Relaxed structures from a DFT study of one K atom on free-standing monolayer 1T-PtSe2 with one Se vacancy in the upper face

They can include metastable forms and reference structures, such as a clean host or a free molecule. Learned potentials proposed many of the starting structures, and made any amorphous part.

A slab (KPt16Se31, net moment 1 μB), relaxed in r2SCAN+rVV10:
48
Lattice="14.737 0 0 -7.3685 12.7626 0 0 0 17" pbc="T T F"
Se 0.01 2.128 6.496
Se 10.91 2.211 6.485
Se 7.367 8.358 6.493
Se 0.009 8.514 6.549
Se -5.519 11.709 6.497
Se 5.557 11.718 6.5
Se 7.365 2.13 6.6
Se 3.726 2.154 6.558
Se -1.853 5.315 6.551
Se 1.854 5.315 6.56
Se 5.523 5.32 6.602
Se 9.199 5.315 6.595
Se -3.693 8.502 6.551
Se 3.704 8.512 6.56
Se -1.839 11.714 6.557
Se 1.853 11.717 6.558
Pt 1.815 1.046 7.788
Pt 12.944 1.065 7.779
Pt 7.396 10.682 7.782
Pt 5.502 1.064 7.912
Pt 9.225 1.071 7.906
Pt 3.67 4.235 7.915
Pt -0.002 4.25 7.851
Pt 7.362 4.254 7.922
Pt 11.045 4.254 7.895
Pt -1.84 7.447 7.872
Pt 1.852 7.45 7.877
Pt 9.205 7.444 7.897
Pt 5.538 7.461 7.91
Pt -3.687 10.638 7.85
Pt 0.009 10.644 7.876
Pt 3.709 10.652 7.852
Se 11.139 0.018 9.161
Se -1.81 3.134 9.164
Se 1.784 3.128 9.194
Se 9.215 3.194 9.242
Se -3.668 6.393 9.226
Se 0.003 6.381 9.195
Se 3.678 6.387 9.227
Se 7.372 6.389 9.245
Se -5.556 9.634 9.168
Se -1.84 9.576 9.195
Se 1.859 9.584 9.196
Se 5.583 9.646 9.166
Se -3.765 12.744 9.194
Se 0 12.757 9.226
Se 5.514 3.185 9.252
K 7.224 12.68 10.515

A slab (KPt16Se31, net moment 1 μB), relaxed in r2SCAN+rVV10:
48
Lattice="14.737 0 0 -7.3685 12.7626 0 0 0 17" pbc="T T F"
K 12.836 1.088 5.98
Se 10.855 2.24 8.219
Se 0.027 2.111 8.33
Se 7.343 2.143 8.348
Se 3.73 2.152 8.338
Se -1.849 5.314 8.323
Se 1.85 5.314 8.341
Se 9.179 5.327 8.346
Se 7.368 8.4 8.298
Se -3.693 8.503 8.335
Se 0.005 8.51 8.33
Se 3.695 8.508 8.341
Se -5.527 11.704 8.323
Se -1.84 11.71 8.338
Se 1.848 11.709 8.328
Se 5.564 11.693 8.334
Se 5.524 5.315 8.354
Pt 1.85 1.044 9.606
Pt 12.918 1.061 9.588
Pt -0.005 4.249 9.644
Pt 3.696 10.645 9.646
Pt 7.4 10.646 9.604
Pt 5.508 1.062 9.687
Pt 9.206 1.068 9.657
Pt 3.665 4.234 9.688
Pt 7.356 4.259 9.689
Pt 11.04 4.262 9.65
Pt -1.841 7.445 9.655
Pt 1.847 7.446 9.663
Pt 5.534 7.467 9.684
Pt 9.204 7.451 9.676
Pt -3.683 10.634 9.65
Pt 0.005 10.638 9.658
Se 11.112 0.031 10.936
Se 12.898 3.136 10.936
Se 7.38 -0.001 10.991
Se 1.8 3.14 10.986
Se 5.514 3.187 11.02
Se 9.209 3.193 10.996
Se -3.675 6.374 10.99
Se 0 6.368 10.975
Se 3.681 6.383 10.998
Se 7.367 6.39 11.013
Se -5.55 9.619 10.97
Se -1.837 9.57 10.977
Se 1.86 9.583 10.976
Se 5.565 9.626 10.971
Se -3.745 12.75 10.984

A slab (KPt16Se31, net moment 1 μB), relaxed in r2SCAN+rVV10:
48
Lattice="14.737 0 0 -7.3685 12.7626 0 0 0 17" pbc="T T F"
K 7.346 12.732 5.982
Se 0.007 2.113 8.345
Se 3.736 2.143 8.331
Se 10.918 2.185 8.262
Se -1.851 5.305 8.337
Se 1.851 5.306 8.346
Se 9.192 5.292 8.346
Se 7.364 8.34 8.259
Se -3.687 8.487 8.338
Se 0.004 8.497 8.343
Se 3.69 8.495 8.349
Se -5.523 11.691 8.347
Se -1.838 11.691 8.349
Se 1.844 11.69 8.349
Se 7.36 2.118 8.353
Se 5.527 5.293 8.353
Se 5.538 11.692 8.354
Pt 1.844 1.051 9.613
Pt 12.909 1.059 9.608
Pt 7.383 10.63 9.609
Pt 5.506 1.046 9.689
Pt 9.223 1.05 9.678
Pt -0.005 4.247 9.656
Pt 3.672 4.225 9.688
Pt 7.362 4.236 9.687
Pt 11.045 4.237 9.664
Pt -1.842 7.431 9.668
Pt 1.846 7.433 9.674
Pt 5.533 7.441 9.676
Pt 9.204 7.425 9.662
Pt -3.681 10.614 9.659
Pt 0.004 10.623 9.675
Pt 3.689 10.624 9.666
Se 11.112 0.007 10.968
Se 1.804 3.13 10.99
Se 12.906 3.132 10.962
Se 5.516 3.171 11.018
Se 9.214 3.176 11.004
Se -0.002 6.357 10.987
Se 3.686 6.369 11.003
Se 7.37 6.37 11.002
Se 11.054 6.369 10.998
Se -1.851 9.56 10.988
Se 1.856 9.566 10.993
Se 5.574 9.598 10.967
Se 9.175 9.588 10.962
Se -3.744 12.741 10.992
Se 0.001 12.749 11.004

A slab (KPt16Se31, net moment 1 μB), relaxed in r2SCAN+rVV10:
48
Lattice="14.737 0 0 -7.3685 12.7626 0 0 0 17" pbc="T T F"
K -7.354 12.754 5.979
Se -0.01 2.131 8.345
Se 3.814 2.202 8.265
Se 10.995 2.16 8.333
Se -1.855 5.322 8.348
Se 1.847 5.322 8.34
Se 5.541 5.309 8.35
Se 7.369 8.353 8.262
Se -3.694 8.509 8.348
Se -0.008 8.513 8.343
Se 3.683 8.502 8.339
Se -5.541 11.708 8.349
Se -1.848 11.708 8.349
Se 1.833 11.708 8.349
Se 5.518 11.706 8.344
Se 7.372 2.135 8.356
Se 9.205 5.31 8.355
Pt 1.823 1.075 9.607
Pt 12.889 1.068 9.612
Pt 7.35 10.648 9.606
Pt 5.509 1.066 9.68
Pt 9.226 1.062 9.691
Pt 11.061 4.242 9.69
Pt 0 4.263 9.658
Pt 3.688 4.254 9.666
Pt 7.371 4.252 9.691
Pt -1.85 7.45 9.675
Pt 1.838 7.448 9.669
Pt 5.529 7.441 9.665
Pt 9.2 7.457 9.678
Pt -3.694 10.641 9.662
Pt -0.008 10.64 9.675
Pt 3.677 10.631 9.658
Se 3.619 0.022 10.967
Se 7.363 0.002 11.005
Se -1.809 3.145 10.991
Se 1.826 3.147 10.963
Se 5.518 3.192 11.007
Se 9.217 3.187 11.021
Se -0.003 6.374 10.988
Se 3.678 6.386 11.001
Se 7.363 6.387 11.006
Se 11.048 6.385 11.005
Se -1.862 9.583 10.992
Se 1.847 9.578 10.988
Se 5.559 9.607 10.961
Se 9.158 9.616 10.965
Se 3.742 12.757 10.991
